Relaxed structures from a DFT study of W(OH)F4 adsorbed on W(110)

They can include metastable forms and reference structures, such as a clean host or a free molecule. Learned potentials proposed many of the starting structures, and made any amorphous part.

A slab (F4HOW65), relaxed in rev-vdW-DF2 with the first 32 atoms held:
71
Lattice="10.9878 0 0 -3.6626 10.3594 0 0 0 25" pbc="T T F"
W 0 0 6
W 2.747 0 6
W 5.494 0 6
W 8.241 0 6
W -0.916 2.59 6
W 1.831 2.59 6
W 4.578 2.59 6
W 7.325 2.59 6
W -1.831 5.18 6
W 0.916 5.18 6
W 3.663 5.18 6
W 6.41 5.18 6
W -2.747 7.769 6
W 0 7.769 6
W 2.747 7.769 6
W 5.494 7.769 6
W 0.916 1.295 8.243
W 3.663 1.295 8.243
W 6.41 1.295 8.243
W 9.156 1.295 8.243
W 0 3.885 8.243
W 2.747 3.885 8.243
W 5.494 3.885 8.243
W 8.241 3.885 8.243
W -0.916 6.475 8.243
W 1.831 6.475 8.243
W 4.578 6.475 8.243
W 7.325 6.475 8.243
W -1.831 9.064 8.243
W 0.916 9.064 8.243
W 3.663 9.064 8.243
W 6.41 9.064 8.243
W 0.019 0.027 10.462
W 1.83 2.59 10.495
W 4.586 2.576 10.483
W 7.326 2.589 10.485
W 10.064 2.604 10.483
W 0.899 5.183 10.483
W 3.643 5.153 10.462
W 6.39 5.189 10.495
W 9.129 5.199 10.497
W 0.001 7.769 10.485
W 2.763 7.757 10.498
W 5.496 7.768 10.496
W 8.226 7.784 10.495
W 1.856 10.342 10.496
W 4.595 10.349 10.498
W -0.9 10.357 10.483
W 0.934 1.321 12.624
W 6.423 1.281 12.647
W 9.153 1.356 12.634
W 5.493 3.826 12.632
W 2.729 3.859 12.624
W 8.226 3.898 12.647
W -0.932 6.484 12.647
W 1.772 6.458 12.634
W -1.776 9.085 12.632
W 0.933 9.056 12.647
W 3.679 1.284 12.657
W -0.017 3.897 12.657
W 4.507 6.378 12.691
W 6.478 9.165 12.69
W 7.281 6.503 12.799
W 3.711 9.03 12.775
W 5.499 7.768 14.768
F 4.302 6.179 14.901
O 7.118 6.635 14.912
F 3.847 8.93 14.949
F 6.589 9.433 14.901
H 7.481 6.302 15.753
F 5.545 7.728 16.713

A slab (F4HOW65), relaxed in rev-vdW-DF2 with the first 32 atoms held:
71
Lattice="10.9878 0 0 -3.6626 10.3594 0 0 0 25" pbc="T T F"
W 0 0 6
W 2.747 0 6
W 5.494 0 6
W 8.241 0 6
W -0.916 2.59 6
W 1.831 2.59 6
W 4.578 2.59 6
W 7.325 2.59 6
W -1.831 5.18 6
W 0.916 5.18 6
W 3.663 5.18 6
W 6.41 5.18 6
W -2.747 7.769 6
W 0 7.769 6
W 2.747 7.769 6
W 5.494 7.769 6
W 0.916 1.295 8.243
W 3.663 1.295 8.243
W 6.41 1.295 8.243
W 9.156 1.295 8.243
W 0 3.885 8.243
W 2.747 3.885 8.243
W 5.494 3.885 8.243
W 8.241 3.885 8.243
W -0.916 6.475 8.243
W 1.831 6.475 8.243
W 4.578 6.475 8.243
W 7.325 6.475 8.243
W -1.831 9.064 8.243
W 0.916 9.064 8.243
W 3.663 9.064 8.243
W 6.41 9.064 8.243
W 0.948 5.207 10.444
W 2.729 0.01 10.488
W 5.485 0.003 10.485
W 10.975 0.006 10.495
W 1.824 2.603 10.507
W 4.57 2.599 10.493
W 7.338 2.584 10.504
W 10.059 2.584 10.492
W -1.819 5.17 10.494
W 3.68 5.172 10.489
W 6.431 5.161 10.501
W -0.012 7.781 10.479
W 2.753 7.781 10.49
W 5.497 7.76 10.488
W 8.239 7.767 10.485
W 4.569 10.346 10.479
W 3.641 1.288 12.646
W 6.369 1.278 12.639
W 0.018 3.972 12.647
W -0.907 6.519 12.647
W 1.847 6.526 12.592
W 7.337 6.457 12.649
W 3.656 9.048 12.641
W 6.401 9.018 12.637
W -1.842 9.059 12.65
W 0.905 1.25 12.715
W 9.1 1.237 12.707
W 2.747 3.854 12.73
W 5.478 3.873 12.651
W 4.585 6.459 12.658
W 0.896 9.077 12.657
W 8.267 3.861 12.797
O 1.326 3.882 14.469
W -0.682 2.894 14.807
F 9.179 1.235 14.873
F 0.686 1.452 14.938
F 8.402 3.676 14.938
H 1.301 4.709 14.998
F -0.502 4.265 16.12

A slab (F4HOW65), relaxed in rev-vdW-DF2 with the first 32 atoms held:
71
Lattice="10.9878 0 0 -3.6626 10.3594 0 0 0 25" pbc="T T F"
W 0 0 6
W 2.747 0 6
W 5.494 0 6
W 8.241 0 6
W -0.916 2.59 6
W 1.831 2.59 6
W 4.578 2.59 6
W 7.325 2.59 6
W -1.831 5.18 6
W 0.916 5.18 6
W 3.663 5.18 6
W 6.41 5.18 6
W -2.747 7.769 6
W 0 7.769 6
W 2.747 7.769 6
W 5.494 7.769 6
W 0.916 1.295 8.243
W 3.663 1.295 8.243
W 6.41 1.295 8.243
W 9.156 1.295 8.243
W 0 3.885 8.243
W 2.747 3.885 8.243
W 5.494 3.885 8.243
W 8.241 3.885 8.243
W -0.916 6.475 8.243
W 1.831 6.475 8.243
W 4.578 6.475 8.243
W 7.325 6.475 8.243
W -1.831 9.064 8.243
W 0.916 9.064 8.243
W 3.663 9.064 8.243
W 6.41 9.064 8.243
W 7.31 2.55 10.444
W 2.741 0.007 10.485
W 10.976 0.005 10.493
W 1.816 2.603 10.488
W 4.564 2.597 10.479
W 10.058 2.592 10.507
W -1.83 5.193 10.492
W 0.906 5.19 10.495
W 3.665 5.182 10.485
W 6.423 5.171 10.494
W -2.737 7.76 10.504
W 0.01 7.782 10.479
W 2.758 7.769 10.488
W 5.519 7.755 10.501
W 4.591 10.345 10.489
W 1.823 10.35 10.49
W 0.915 1.317 12.646
W 6.366 1.262 12.592
W 8.165 3.838 12.647
W 2.749 3.896 12.65
W 5.455 3.862 12.646
W 1.872 6.498 12.636
W 4.598 6.469 12.649
W -1.829 9.108 12.639
W 0.929 9.076 12.641
W 3.645 1.309 12.658
W 9.185 1.305 12.73
W 0.04 3.909 12.716
W -0.879 6.546 12.707
W 3.68 9.063 12.658
W 6.415 9.083 12.651
W 7.357 6.458 12.796
O 8.684 2.634 14.467
W 8.946 4.857 14.807
F -0.226 4.049 14.938
F 7.575 6.392 14.937
F -0.854 6.473 14.872
H 7.896 2.38 14.997
F 7.712 4.228 16.117

A slab (F4HOW65), relaxed in rev-vdW-DF2 with the first 32 atoms held:
71
Lattice="10.9878 0 0 -3.6626 10.3594 0 0 0 25" pbc="T T F"
W 0 0 6
W 2.747 0 6
W 5.494 0 6
W 8.241 0 6
W -0.916 2.59 6
W 1.831 2.59 6
W 4.578 2.59 6
W 7.325 2.59 6
W -1.831 5.18 6
W 0.916 5.18 6
W 3.663 5.18 6
W 6.41 5.18 6
W -2.747 7.769 6
W 0 7.769 6
W 2.747 7.769 6
W 5.494 7.769 6
W 0.916 1.295 8.243
W 3.663 1.295 8.243
W 6.41 1.295 8.243
W 9.156 1.295 8.243
W 0 3.885 8.243
W 2.747 3.885 8.243
W 5.494 3.885 8.243
W 8.241 3.885 8.243
W -0.916 6.475 8.243
W 1.831 6.475 8.243
W 4.578 6.475 8.243
W 7.325 6.475 8.243
W -1.831 9.064 8.243
W 0.916 9.064 8.243
W 3.663 9.064 8.243
W 6.41 9.064 8.243
W 0.001 0.002 10.492
W 8.232 0.016 10.482
W 1.811 2.561 10.461
W 4.56 2.599 10.497
W 7.3 2.608 10.494
W 10.055 2.594 10.483
W 0.93 5.165 10.497
W 3.662 5.178 10.492
W 6.386 5.197 10.504
W 9.155 5.18 10.484
W -2.729 7.767 10.482
W 0.026 7.752 10.494
W 2.771 7.754 10.504
W 5.513 7.797 10.462
W -0.906 10.345 10.483
W 1.832 10.358 10.484
W 3.664 1.231 12.633
W 0.897 1.268 12.622
W 6.395 1.309 12.646
W -0.061 3.865 12.633
W 8.22 3.893 12.647
W -0.898 6.466 12.646
W 7.389 6.499 12.634
W 0.93 9.047 12.647
W 3.665 9.133 12.634
W 6.435 9.1 12.618
W 9.138 1.308 12.657
W 2.675 3.784 12.689
W 4.662 6.593 12.738
W -1.813 9.052 12.657
W 5.437 3.915 12.764
W 1.879 6.431 12.764
W 3.646 5.157 14.778
O 4.779 6.759 14.84
F 2.495 3.529 14.908
F 5.272 3.988 14.952
F 2.002 6.3 14.952
H 5.132 7.253 15.604
F 3.673 5.195 16.721
